Relaxed structures: P-31c Ti6O(10-10) on Fddd TiSi2(111)

2 cells of Ti6O(10-10) on 4 of TiSi2(111), with [1-210] along [10-1]; the film is strained by −2.2% and −4.4% in the plane and +4.1% along its normal. The learned potential PET-MAD placed the film on the substrate, for up to three pairs of terminations. DFT then relaxed up to 6 Å on each side of the interface, with the rest of the substrate held and the rest of the film rigid, and the same atoms of each slab alone.

The interface (12 O, 64 Si and 104 Ti atoms), relaxed in r2SCAN+rVV10:
180
Lattice="1.1995 4.729 0 -17.8264 4.729 0 0 0 40.96" pbc="T T F"
Si -10.675 3.969 6.806
Si -5.919 3.969 6.806
Si -1.162 3.969 6.806
Si -14.232 8.698 6.806
Si -4.622 2.034 7.384
Si 0.135 2.034 7.384
Si -12.935 6.763 7.384
Si -8.179 6.763 7.384
Ti -13.008 4.309 7.729
Ti -8.252 4.309 7.729
Ti -3.495 4.309 7.729
Ti -16.565 9.038 7.729
Ti -2.32 1.538 8.529
Ti -15.39 6.267 8.529
Ti -10.633 6.267 8.529
Ti -5.877 6.267 8.529
Si -10.588 3.755 9.14
Si -5.832 3.755 9.14
Si -1.075 3.755 9.14
Si -14.145 8.484 9.14
Si 0.089 0.939 9.871
Si -12.981 5.668 9.871
Si -8.225 5.668 9.871
Si -3.468 5.668 9.871
Si -8.295 3.168 10.143
Si -3.538 3.168 10.143
Si -16.608 7.897 10.143
Si -11.852 7.897 10.143
Si -15.452 5.143 11.117
Si -10.696 5.143 11.117
Si -5.939 5.144 11.117
Si -1.183 5.144 11.117
Ti -5.882 2.582 11.427
Ti -1.125 2.582 11.427
Ti -14.195 7.311 11.427
Ti -9.439 7.311 11.427
Ti -13.028 4.511 12.334
Ti -8.272 4.511 12.334
Ti -3.515 4.511 12.334
Ti -16.585 9.24 12.334
Si -3.495 1.989 12.658
Si -16.564 6.718 12.658
Si -11.808 6.718 12.658
Si -7.052 6.718 12.658
Si -10.629 3.903 13.587
Si -5.873 3.903 13.587
Si -1.116 3.903 13.587
Si -14.186 8.632 13.587
Si -1.179 1.402 13.867
Si -14.248 6.131 13.867
Si -9.492 6.131 13.867
Si -4.736 6.131 13.867
Si -8.313 3.315 14.797
Si -3.557 3.315 14.797
Si -16.627 8.044 14.797
Si -11.87 8.044 14.797
Ti -16.606 5.522 15.121
Ti -11.85 5.522 15.121
Ti -7.093 5.522 15.121
Ti -2.337 5.522 15.121
Ti -5.939 2.701 16.008
Ti -9.497 7.436 16.032
Ti -1.149 2.707 16.076
Ti -14.232 7.434 16.072
Si -9.462 4.902 16.29
Si -4.699 4.891 16.319
Si -14.204 4.906 16.369
Si 0.05 4.926 16.43
Si -3.516 2.107 17.317
Si -7.098 6.821 17.268
Si -16.566 6.881 17.328
Si -11.801 6.894 17.303
Si -7.174 4.301 17.494
Si -11.879 4.399 17.538
Si -2.386 4.293 17.621
Si -16.634 4.42 17.551
Si -9.509 6.187 18.383
Si -4.772 6.225 18.369
Si -14.142 6.217 18.505
Si -1.276 1.548 18.595
Ti -4.843 3.755 18.81
Ti -9.473 3.652 18.901
Ti 0.025 3.764 18.908
Ti -13.009 8.479 18.95
Ti -7.226 5.433 19.671
Ti -2.504 5.702 19.67
Si -15.45 7.906 19.653
Si -11.835 3.296 19.787
Ti -16.685 5.719 19.827
Ti -11.765 5.737 19.76
Si -7.154 2.95 19.872
Si -3.27 3.228 20.814
Si -4.939 5.623 20.9
Si -9.344 6.44 20.935
Si -1.129 4.072 21.144
Ti -14.106 6.321 21.159
Si -15.309 4.167 21.402
Ti -1.211 1.564 21.529
Ti -16.588 8.188 21.809
Ti -5.586 3.354 21.926
Ti -10.315 4.277 21.917
Ti -7.1 6.85 22.016
Ti -11.754 7.753 21.983
Ti -2.818 5.618 22.285
Ti -16.422 5.989 23.279
O -11.572 3.663 23.43
Ti -12.493 5.469 23.426
O -2.474 1.388 23.51
Ti -9.464 6.581 23.531
Ti -3.268 3.233 23.558
Ti -0.606 4.215 23.646
Ti -7.799 4.354 23.567
Ti -5.128 5.535 23.636
Ti -14.06 7.756 23.639
Ti -1.102 1.837 24.923
Ti -10.202 4.293 24.924
Ti -5.586 3.049 24.988
O -15.372 7.017 24.983
Ti -11.64 7.688 24.97
Ti -16.206 8.883 24.999
O -6.442 4.897 25.054
Ti -2.681 5.513 25.068
Ti -14.512 5.207 25.211
Ti -7.267 6.759 25.159
Ti -16.736 6.531 26.428
Ti -7.808 4.318 26.483
Ti -5.054 5.439 26.501
Ti -14.026 7.657 26.516
Ti -3.339 3.113 26.638
Ti -0.587 4.202 26.626
Ti -12.22 5.418 26.65
Ti -9.539 6.607 26.652
Ti -1.143 1.799 28.061
Ti -5.686 3.062 28.141
O -1.972 3.64 28.11
Ti -10.056 4.163 28.061
Ti -14.599 5.426 28.141
Ti -2.791 5.484 28.056
O -10.885 6.004 28.11
Ti -7.17 6.577 28.143
Ti -11.704 7.848 28.056
Ti -16.083 8.941 28.143
O -7.03 2.46 29.618
Ti -3.324 3.038 29.571
Ti -0.623 4.244 29.574
Ti -7.87 4.305 29.643
O -15.943 4.824 29.618
Ti -4.982 5.344 29.641
Ti -12.237 5.402 29.571
Ti -9.536 6.609 29.574
Ti -16.783 6.67 29.643
Ti -13.895 7.709 29.641
Ti -5.699 3.088 31.075
Ti -14.612 5.453 31.075
Ti -7.158 6.56 31.072
Ti -16.072 8.925 31.072
Ti -1.215 1.812 31.209
Ti -10.129 4.176 31.209
Ti -2.729 5.47 31.209
Ti -11.643 7.834 31.209
Ti -3.437 3.168 32.544
Ti -0.508 4.116 32.543
Ti -12.35 5.532 32.544
Ti -9.421 6.481 32.543
O -2.573 1.278 32.698
O -11.486 3.642 32.698
Ti -7.806 4.076 32.822
Ti -5.053 5.569 32.825
Ti -16.72 6.44 32.822
Ti -13.966 7.934 32.825
Ti -2.66 5.22 34.05
Ti -11.573 7.585 34.05
Ti -1.286 2.066 34.051
Ti -10.199 4.431 34.051
O -6.43 4.825 34.145
O -15.344 7.19 34.145
Ti -5.454 3.179 34.238
Ti -14.367 5.544 34.238
Ti -7.411 6.47 34.235
Ti -16.324 8.835 34.235

The strained slab of P-31c Ti6O(10-10) alone (12 O and 72 Ti atoms), relaxed in r2SCAN+rVV10:
84
Lattice="1.1995 4.729 0 -17.8264 4.729 0 0 0 25.6" pbc="T T F"
Ti -5.65 3.221 6.688
Ti -14.563 5.586 6.688
Ti -7.188 6.423 6.689
Ti -16.101 8.787 6.688
Ti -1.165 1.999 6.752
Ti -10.079 4.364 6.752
Ti -2.758 5.279 6.752
Ti -11.672 7.644 6.752
O -2.562 1.275 8.072
O -11.475 3.64 8.072
Ti -3.377 3.145 8.161
Ti -0.549 4.134 8.161
Ti -7.743 4.241 8.208
Ti -5.095 5.403 8.206
Ti -12.29 5.509 8.161
Ti -9.462 6.499 8.162
Ti -16.656 6.605 8.208
Ti -14.008 7.768 8.206
Ti -1.234 1.865 9.64
Ti -10.146 4.229 9.64
Ti -2.693 5.414 9.639
Ti -11.606 7.779 9.639
Ti -5.584 2.983 9.706
O -6.419 4.822 9.715
Ti -14.497 5.348 9.706
Ti -7.254 6.661 9.706
O -15.332 7.186 9.715
Ti -16.167 9.025 9.706
Ti -7.795 4.248 11.134
Ti -5.043 5.395 11.136
Ti -16.709 6.613 11.134
Ti -13.956 7.759 11.136
Ti -3.33 3.074 11.303
Ti -0.593 4.207 11.304
Ti -12.243 5.439 11.303
Ti -9.506 6.572 11.304
Ti -1.135 1.799 12.718
Ti -10.049 4.164 12.718
Ti -2.783 5.484 12.713
Ti -11.696 7.849 12.713
Ti -5.678 3.062 12.798
O -1.963 3.64 12.767
Ti -14.591 5.427 12.798
O -10.877 6.004 12.767
Ti -7.162 6.577 12.8
Ti -16.075 8.942 12.8
Ti -3.316 3.038 14.228
Ti -0.615 4.245 14.231
Ti -12.229 5.402 14.228
Ti -9.528 6.609 14.231
O -7.022 2.46 14.275
Ti -7.862 4.305 14.3
O -15.935 4.824 14.275
Ti -4.974 5.345 14.298
Ti -16.775 6.67 14.3
Ti -13.887 7.709 14.298
Ti -5.691 3.089 15.732
Ti -14.604 5.453 15.732
Ti -7.15 6.561 15.729
Ti -16.064 8.925 15.729
Ti -1.207 1.812 15.867
Ti -10.121 4.177 15.867
Ti -2.721 5.47 15.867
Ti -11.635 7.835 15.867
Ti -3.429 3.168 17.201
Ti -0.5 4.117 17.2
Ti -12.342 5.533 17.201
Ti -9.414 6.481 17.2
O -2.565 1.278 17.355
O -11.478 3.643 17.355
Ti -7.798 4.076 17.48
Ti -5.045 5.57 17.482
Ti -16.712 6.441 17.48
Ti -13.958 7.934 17.482
Ti -1.278 2.066 18.708
Ti -10.191 4.431 18.708
Ti -2.652 5.221 18.707
Ti -11.565 7.585 18.707
O -6.423 4.825 18.802
O -15.336 7.19 18.802
Ti -5.446 3.18 18.895
Ti -14.359 5.544 18.895
Ti -7.403 6.471 18.892
Ti -16.316 8.835 18.892

The interface (12 O, 64 Si and 104 Ti atoms), relaxed in r2SCAN+rVV10:
180
Lattice="1.1995 4.729 0 -17.8264 4.729 0 0 0 40.96" pbc="T T F"
Si -10.675 3.969 6.776
Si -5.919 3.969 6.776
Si -1.162 3.969 6.776
Si -14.232 8.698 6.776
Si -4.622 2.034 7.354
Si 0.135 2.034 7.354
Si -12.935 6.763 7.354
Si -8.179 6.763 7.354
Ti -13.008 4.309 7.699
Ti -8.252 4.309 7.699
Ti -3.495 4.309 7.699
Ti -16.565 9.038 7.699
Ti -2.32 1.538 8.499
Ti -15.39 6.267 8.499
Ti -10.633 6.267 8.499
Ti -5.877 6.267 8.499
Si -10.588 3.755 9.111
Si -5.832 3.755 9.111
Si -1.075 3.755 9.111
Si -14.145 8.484 9.111
Si 0.089 0.939 9.841
Si -12.981 5.668 9.841
Si -8.225 5.668 9.841
Si -3.468 5.668 9.841
Si -8.295 3.168 10.113
Si -3.538 3.168 10.113
Si -16.608 7.897 10.113
Si -11.852 7.897 10.113
Si -15.452 5.143 11.087
Si -10.696 5.143 11.087
Si -5.939 5.144 11.087
Si -1.183 5.144 11.087
Ti -5.882 2.582 11.397
Ti -1.125 2.582 11.397
Ti -14.195 7.311 11.397
Ti -9.439 7.311 11.397
Ti -13.028 4.511 12.304
Ti -8.272 4.511 12.304
Ti -3.515 4.511 12.304
Ti -16.585 9.24 12.304
Si -3.495 1.989 12.628
Si -16.564 6.718 12.628
Si -11.808 6.718 12.628
Si -7.052 6.718 12.628
Si -10.629 3.903 13.557
Si -5.873 3.903 13.557
Si -1.116 3.903 13.557
Si -14.186 8.632 13.557
Si -1.179 1.402 13.838
Si -14.248 6.131 13.838
Si -9.492 6.131 13.838
Si -4.736 6.131 13.838
Si -8.313 3.315 14.767
Si -3.557 3.315 14.767
Si -16.627 8.044 14.767
Si -11.87 8.044 14.767
Ti -16.606 5.522 15.091
Ti -11.85 5.522 15.091
Ti -7.093 5.522 15.091
Ti -2.337 5.522 15.091
Ti -5.927 2.705 16.047
Ti -1.166 2.682 16.049
Ti -14.257 7.459 15.979
Ti -9.482 7.457 15.981
Si -14.204 4.915 16.279
Si -9.451 4.924 16.335
Si 0.055 4.886 16.348
Si -4.696 4.913 16.369
Si -11.81 6.885 17.243
Si -3.497 2.083 17.303
Si -16.56 6.859 17.273
Si -7.086 6.891 17.273
Si -11.898 4.348 17.502
Si -2.378 4.346 17.541
Si -7.152 4.362 17.549
Si -15.428 9.093 17.522
Si -14.23 6.28 18.329
Si -9.586 6.288 18.369
Si -1.067 1.399 18.546
Si -4.814 6.222 18.573
Ti -4.728 3.662 18.844
Ti -14.192 3.794 18.85
Ti 0.077 3.657 18.947
Ti -9.585 3.799 18.86
Ti -11.916 5.709 19.57
Si -2.372 3.021 19.677
Ti -16.54 5.604 19.745
Ti -7.271 5.829 19.657
Ti -2.436 5.569 19.8
Si -15.312 7.876 19.795
Si -7.342 3.298 19.98
Si -12.196 3.321 20.716
Si -9.618 5.697 20.883
Si -14.221 6.019 20.874
Si -5.55 4.467 20.989
Si -0.967 4.035 21.321
Ti -1.04 1.462 21.474
Ti -6.017 2.137 21.87
Ti -3.298 3.317 21.926
Ti -16.518 7.413 21.947
Ti -13.43 8.452 21.85
Ti -9.942 3.155 22.061
O -3.852 5.184 22.23
Ti -11.917 5.891 22.155
Ti -7.612 4.71 22.279
O 0.025 1.709 23.303
Ti -3.577 1.038 23.361
Ti -16.817 4.681 23.372
Ti -14.41 6.237 23.446
Ti -12.253 3.59 23.502
O -12.773 7.334 23.542
Ti -5.219 4.438 23.618
Ti -0.913 3.48 23.74
O -8.844 3.888 23.655
Ti -9.729 5.733 23.724
Ti -6.751 6.804 23.831
Ti -1.219 1.029 24.858
Ti -16.496 7.041 24.889
Ti -14.577 4.079 25.029
Ti -10.178 3.321 25.098
Ti -12.161 5.915 25.102
Ti -5.737 2.163 25.23
Ti -3.098 3.299 25.221
Ti -7.544 4.5 25.157
Ti -2.323 5.585 26.513
Ti -17.067 4.581 26.635
Ti -5.251 4.58 26.619
O -13.375 5.061 26.626
Ti -14.289 6.865 26.64
Ti -11.262 8.003 26.648
O -4.409 2.707 26.692
Ti -0.702 3.255 26.679
Ti -9.672 5.665 26.726
Ti -6.918 6.866 26.742
Ti -5.774 2.109 28.134
Ti -3.085 3.327 28.138
Ti -14.687 4.473 28.134
Ti -11.998 5.692 28.138
Ti -1.399 1.016 28.206
Ti -10.312 3.381 28.206
O 0.627 3.901 28.171
Ti -7.451 4.424 28.202
O -8.286 6.266 28.171
Ti -16.364 6.789 28.202
Ti -0.732 3.327 29.632
Ti -9.645 5.691 29.632
Ti -6.927 6.843 29.637
Ti -15.84 9.208 29.637
Ti -5.2 4.542 29.761
Ti -2.456 5.624 29.762
Ti -14.113 6.907 29.761
Ti -11.369 7.988 29.762
Ti -5.824 2.207 31.175
Ti -3.034 3.237 31.184
Ti -14.737 4.572 31.175
O -3.831 5.086 31.214
Ti -11.947 5.601 31.184
O -12.745 7.451 31.214
Ti -1.302 0.947 31.281
Ti -10.215 3.312 31.281
Ti -7.558 4.495 31.283
Ti -16.471 6.86 31.283
Ti -0.839 3.393 32.704
Ti -5.161 4.484 32.707
Ti -2.506 5.689 32.712
Ti -9.752 5.758 32.704
Ti -14.074 6.849 32.707
Ti -6.823 6.786 32.706
Ti -11.419 8.054 32.712
Ti -15.736 9.151 32.706
O 0.026 1.543 32.848
O -8.887 3.908 32.848
Ti -1.374 0.798 34.147
Ti -10.287 3.162 34.147
Ti -5.817 1.992 34.223
Ti -3.047 3.453 34.228
Ti -14.731 4.357 34.223
Ti -7.488 4.653 34.151
Ti -11.96 5.818 34.228
Ti -16.401 7.018 34.151

The strained slab of P-31c Ti6O(10-10) alone (12 O and 72 Ti atoms), relaxed in r2SCAN+rVV10:
84
Lattice="1.1995 4.729 0 -17.8264 4.729 0 0 0 25.6" pbc="T T F"
Ti -5.974 2.194 6.623
Ti -2.705 3.707 6.623
Ti -14.887 4.558 6.623
Ti -11.618 6.071 6.623
O -3.739 5.315 6.82
O -12.652 7.679 6.82
Ti -1.188 1.006 6.89
Ti -10.101 3.371 6.89
Ti -7.49 4.894 6.89
Ti -16.404 7.259 6.89
Ti -3.557 1.414 8.072
Ti -12.47 3.779 8.072
Ti -5.121 4.486 8.073
Ti -14.034 6.851 8.073
O 0.118 1.768 8.24
O -8.796 4.132 8.24
Ti -7.946 2.24 8.383
Ti -0.733 3.659 8.382
Ti -16.859 4.605 8.383
Ti -9.646 6.024 8.382
Ti -1.23 1.216 9.731
Ti -10.143 3.58 9.731
Ti -7.448 4.685 9.73
Ti -16.361 7.049 9.73
Ti -5.672 2.333 9.862
Ti -3.004 3.567 9.863
Ti -14.585 4.697 9.862
Ti -11.917 5.931 9.863
Ti -3.492 1.1 11.26
O -4.338 2.95 11.325
Ti -12.405 3.464 11.26
Ti -5.184 4.8 11.256
O -13.251 5.314 11.325
Ti -14.097 7.165 11.256
Ti -8.037 2.37 11.373
Ti -0.641 3.53 11.373
Ti -16.95 4.735 11.373
Ti -9.554 5.895 11.373
Ti -5.684 2.34 12.802
Ti -2.996 3.558 12.807
O 0.716 4.132 12.839
Ti -14.597 4.704 12.802
Ti -11.909 5.923 12.807
O -8.197 6.497 12.839
Ti -1.309 1.247 12.875
Ti -10.223 3.612 12.875
Ti -7.362 4.655 12.871
Ti -16.275 7.02 12.871
Ti -8.037 2.345 14.306
Ti -0.642 3.558 14.301
Ti -16.95 4.709 14.306
Ti -9.555 5.922 14.301
Ti -3.566 1.125 14.431
Ti -12.479 3.49 14.431
Ti -5.111 4.773 14.429
Ti -14.024 7.138 14.429
Ti -5.734 2.438 15.844
Ti -14.648 4.803 15.844
Ti -2.944 3.468 15.853
O -3.742 5.317 15.882
Ti -11.857 5.832 15.853
O -12.655 7.682 15.882
Ti -1.213 1.178 15.95
Ti -10.126 3.543 15.95
Ti -7.469 4.726 15.952
Ti -16.382 7.091 15.952
Ti -3.615 1.191 17.381
Ti -7.933 2.288 17.375
Ti -12.529 3.556 17.381
Ti -0.749 3.624 17.373
Ti -16.846 4.653 17.375
Ti -5.071 4.715 17.376
Ti -9.662 5.989 17.373
Ti -13.984 7.08 17.376
O 0.115 1.774 17.517
O -8.798 4.139 17.517
Ti -1.285 1.029 18.816
Ti -10.198 3.393 18.816
Ti -7.398 4.884 18.82
Ti -16.311 7.249 18.82
Ti -5.728 2.223 18.891
Ti -2.957 3.684 18.897
Ti -14.641 4.588 18.891
Ti -11.87 6.049 18.897

The interface (12 O, 64 Si and 104 Ti atoms), relaxed in r2SCAN+rVV10:
180
Lattice="1.1995 4.729 0 -17.8264 4.729 0 0 0 43.2" pbc="T T F"
Si -10.675 3.969 7.533
Si -5.919 3.969 7.533
Si -1.162 3.969 7.533
Si -14.232 8.698 7.533
Si -4.622 2.034 8.111
Si 0.135 2.034 8.111
Si -12.935 6.763 8.111
Si -8.179 6.763 8.111
Ti -13.008 4.309 8.456
Ti -8.252 4.309 8.456
Ti -3.495 4.309 8.456
Ti -16.565 9.038 8.456
Ti -2.32 1.538 9.256
Ti -15.39 6.267 9.256
Ti -10.633 6.267 9.256
Ti -5.877 6.267 9.256
Si -10.588 3.755 9.867
Si -5.832 3.755 9.867
Si -1.075 3.755 9.867
Si -14.145 8.484 9.867
Si 0.089 0.939 10.598
Si -12.981 5.668 10.598
Si -8.225 5.668 10.598
Si -3.468 5.668 10.598
Si -8.295 3.168 10.87
Si -3.538 3.168 10.87
Si -16.608 7.897 10.87
Si -11.852 7.897 10.87
Si -15.452 5.143 11.844
Si -10.696 5.143 11.844
Si -5.939 5.144 11.844
Si -1.183 5.144 11.844
Ti -5.882 2.582 12.154
Ti -1.125 2.582 12.154
Ti -14.195 7.311 12.154
Ti -9.439 7.311 12.154
Ti -13.028 4.511 13.06
Ti -8.272 4.511 13.06
Ti -3.515 4.511 13.06
Ti -16.585 9.24 13.06
Si -3.495 1.989 13.385
Si -16.564 6.718 13.385
Si -11.808 6.718 13.385
Si -7.052 6.718 13.385
Si -10.629 3.903 14.314
Si -5.873 3.903 14.314
Si -1.116 3.903 14.314
Si -14.186 8.632 14.314
Si -1.179 1.402 14.595
Si -14.248 6.131 14.595
Si -9.492 6.131 14.595
Si -4.736 6.131 14.595
Si -8.313 3.315 15.524
Si -3.557 3.315 15.524
Si -16.627 8.044 15.524
Si -11.87 8.044 15.524
Ti -16.606 5.522 15.848
Ti -11.85 5.522 15.848
Ti -7.093 5.522 15.848
Ti -2.337 5.522 15.848
Ti -5.918 2.714 16.713
Ti -1.171 2.719 16.829
Ti -14.238 7.402 16.812
Ti -9.497 7.439 16.764
Si -4.69 4.895 17.011
Si -14.209 4.871 17.11
Si -9.464 4.917 17.066
Si 0.062 4.916 17.148
Si -7.079 6.883 17.943
Si -3.521 2.12 18.046
Si -11.794 6.823 18.063
Si -16.595 6.917 18.093
Si -7.157 4.317 18.184
Si -11.891 4.323 18.315
Si -16.622 4.419 18.262
Si -2.421 4.359 18.36
Si -4.802 6.253 18.976
Si -14.095 6.097 19.245
Si -9.499 6.221 19.202
Si -1.305 1.581 19.314
Ti -4.819 3.764 19.505
Ti -9.47 3.698 19.577
Ti -12.99 8.37 19.736
Ti -0.075 3.808 19.823
Ti -7.082 5.638 20.209
Si -15.402 7.8 20.323
Ti -11.705 5.596 20.514
Ti -16.745 5.653 20.504
Ti -2.456 5.679 20.569
Si -10.596 7.831 20.824
Si -7.32 3.313 20.892
Si -2.631 3.221 21.087
Si -4.803 6.068 21.351
Ti -14.365 5.879 21.841
Si -1.217 1.271 21.902
Ti -5.038 3.672 22.178
Si -10.101 4.017 22.183
Ti -16.459 8.505 22.395
Ti -7.088 6.361 22.532
Si -12.216 7.128 22.477
Ti -1.241 4.154 23.143
Ti -9.825 6.584 23.162
Ti -12.303 4.722 23.53
Ti -16.584 5.981 23.561
Ti -3.249 2.201 23.656
Ti -7.407 3.662 23.718
Ti -13.961 8.403 23.698
O 0.262 2.973 23.803
O -8.377 5.386 23.757
Ti -4.663 5.879 23.873
Ti -9.917 4.369 24.919
Ti -1.037 1.986 25.011
O -13.617 4.179 25.091
Ti -11.553 7.039 25.12
Ti -14.441 6.048 25.201
Ti -16.24 8.355 25.217
O -4.544 1.8 25.251
Ti -7.199 6.035 25.265
Ti -5.403 3.679 25.376
Ti -2.612 4.605 25.378
Ti -12.205 4.754 26.559
Ti -13.719 8.304 26.622
Ti -3.24 2.303 26.701
Ti -4.778 5.981 26.702
Ti -7.774 3.549 26.829
Ti -16.688 5.887 26.809
Ti -9.322 7.102 26.832
Ti -0.377 4.709 26.887
Ti -1.03 2.438 28.235
Ti -9.943 4.803 28.235
Ti -7.096 5.846 28.23
Ti -16.009 8.211 28.23
O -0.202 0.597 28.284
O -9.115 2.962 28.284
Ti -5.401 3.539 28.315
Ti -2.717 4.754 28.318
Ti -14.314 5.904 28.315
Ti -11.63 7.118 28.318
Ti -3.232 2.299 29.833
Ti -7.771 3.571 29.761
O -4.058 4.143 29.797
Ti -12.145 4.663 29.833
Ti -0.346 4.717 29.765
Ti -16.684 5.936 29.761
Ti -4.893 5.984 29.829
O -12.972 6.507 29.797
Ti -9.259 7.082 29.765
Ti -13.807 8.349 29.829
Ti -2.705 4.706 31.24
Ti -11.618 7.071 31.24
Ti -5.397 3.535 31.271
Ti -14.31 5.899 31.271
Ti -0.971 2.393 31.421
Ti -9.884 4.758 31.421
Ti -7.167 5.872 31.38
Ti -16.081 8.237 31.38
Ti -7.65 3.444 32.747
Ti -16.563 5.808 32.747
Ti -3.384 2.284 32.861
O 0.425 2.942 32.853
Ti -12.297 4.648 32.861
Ti -0.458 4.789 32.869
O -8.488 5.306 32.853
Ti -9.371 7.154 32.869
Ti -4.903 5.769 33.008
Ti -13.816 8.133 33.008
Ti -0.861 2.313 34.337
Ti -2.775 4.508 34.258
Ti -9.774 4.678 34.337
Ti -7.224 6.054 34.272
Ti -11.688 6.873 34.258
Ti -16.137 8.419 34.272
O -4.68 1.65 34.393
O -13.594 4.015 34.393
Ti -5.649 3.383 34.482
Ti -14.562 5.748 34.482
Ti -3.224 2.191 35.655
Ti -12.137 4.555 35.655
Ti -0.581 4.608 35.769
Ti -9.494 6.973 35.769

The strained slab of P-31c Ti6O(10-10) alone (12 O and 72 Ti atoms), relaxed in r2SCAN+rVV10:
84
Lattice="1.1995 4.729 0 -17.8264 4.729 0 0 0 26.88" pbc="T T F"
Ti -5.598 3.456 6.678
Ti -14.511 5.821 6.678
Ti -7.035 5.752 6.787
Ti -15.949 8.118 6.787
Ti -0.558 4.566 7.979
Ti -9.472 6.929 7.978
O 0.428 2.849 8.086
Ti -7.819 3.327 8.07
O -8.485 5.212 8.086
Ti -16.732 5.692 8.07
Ti -4.681 5.882 8.123
Ti -13.595 8.247 8.123
Ti -3.279 2.493 8.225
Ti -12.193 4.857 8.224
Ti -0.998 2.196 9.478
Ti -5.507 3.606 9.526
Ti -9.912 4.56 9.477
Ti -14.42 5.971 9.527
O -4.603 1.754 9.614
O -13.516 4.118 9.614
Ti -7.191 5.89 9.582
Ti -16.104 8.255 9.582
Ti -2.546 4.627 9.711
Ti -11.459 6.992 9.71
Ti -4.797 5.903 11.031
Ti -13.71 8.267 11.031
Ti -3.291 2.355 11.08
Ti -12.205 4.72 11.08
Ti -7.701 3.511 11.233
Ti -0.3 4.727 11.226
Ti -16.614 5.876 11.233
Ti -9.213 7.091 11.226
Ti -0.982 2.432 12.639
Ti -9.895 4.797 12.639
Ti -7.047 5.841 12.634
Ti -15.961 8.205 12.634
O -0.154 0.591 12.687
O -9.067 2.956 12.687
Ti -5.352 3.534 12.719
Ti -2.669 4.748 12.721
Ti -14.266 5.898 12.719
Ti -11.582 7.112 12.721
Ti -3.184 2.293 14.237
Ti -7.722 3.565 14.164
O -4.01 4.137 14.201
Ti -12.097 4.657 14.237
Ti -0.298 4.711 14.168
Ti -16.636 5.93 14.164
Ti -4.845 5.979 14.233
O -12.923 6.502 14.201
Ti -9.211 7.076 14.168
Ti -13.758 8.343 14.233
Ti -2.656 4.701 15.644
Ti -11.57 7.065 15.644
Ti -5.348 3.529 15.674
Ti -14.261 5.893 15.674
Ti -0.923 2.388 15.824
Ti -9.836 4.752 15.824
Ti -7.119 5.867 15.783
Ti -16.032 8.231 15.783
Ti -7.602 3.438 17.15
Ti -16.515 5.803 17.15
Ti -3.335 2.278 17.265
O 0.473 2.936 17.257
Ti -12.248 4.643 17.265
Ti -0.41 4.784 17.273
O -8.44 5.3 17.257
Ti -9.323 7.148 17.273
Ti -4.855 5.763 17.412
Ti -13.768 8.128 17.412
Ti -0.812 2.308 18.74
Ti -2.727 4.502 18.662
Ti -9.726 4.672 18.74
Ti -7.176 6.048 18.675
Ti -11.64 6.867 18.662
Ti -16.089 8.413 18.675
O -4.632 1.645 18.796
O -13.545 4.009 18.796
Ti -5.601 3.377 18.885
Ti -14.514 5.742 18.885
Ti -3.175 2.185 20.059
Ti -12.089 4.55 20.059
Ti -0.532 4.602 20.172
Ti -9.446 6.967 20.172
